Relaxed crystal structures

CsAc2CuSe3S (Cmcm), relaxed in r2SCAN:
{"group": "Cmcm", "cell": {"a": 4.41, "b": 15.414, "c": 15.051}, "sites": [["Cs", "4c", 0, 0.0952, 0.25], ["Ac", "8f", 0, 0.3647, 0.0638], ["Cu", "4c", 0, 0.8323, 0.25], ["Se", "4a", 0, 0, 0], ["S", "4c", 0, 0.4103, 0.25], ["Se", "8f", 0, 0.2628, 0.6168]]}

KLa2CuTeS3 (Cmcm), relaxed in r2SCAN:
{"group": "Cmcm", "cell": {"a": 4.328, "b": 14.874, "c": 14.29}, "sites": [["K", "4c", 0, 0.0943, 0.25], ["La", "8f", 0, 0.3523, 0.0669], ["Cu", "4c", 0, 0.8274, 0.25], ["Te", "4a", 0, 0, 0], ["S", "4c", 0, 0.414, 0.25], ["S", "8f", 0, 0.2631, 0.617]]}

CsAc2CuSeS3 (R3m), relaxed in r2SCAN:
{"group": "R3m", "cell": {"a": 4.418, "c": 43.581}, "sites": [["Cs", "3a", 0, 0, 0.8701], ["Ac", "3a", 0, 0, 0.4412], ["Ac", "3a", 0, 0, 0.2964], ["Cu", "3a", 0, 0, 0.0485], ["Se", "3a", 0, 0, 0.7321], ["S", "3a", 0, 0, -0.003], ["S", "3a", 0, 0, 0.1433], ["S", "3a", 0, 0, 0.5918]]}
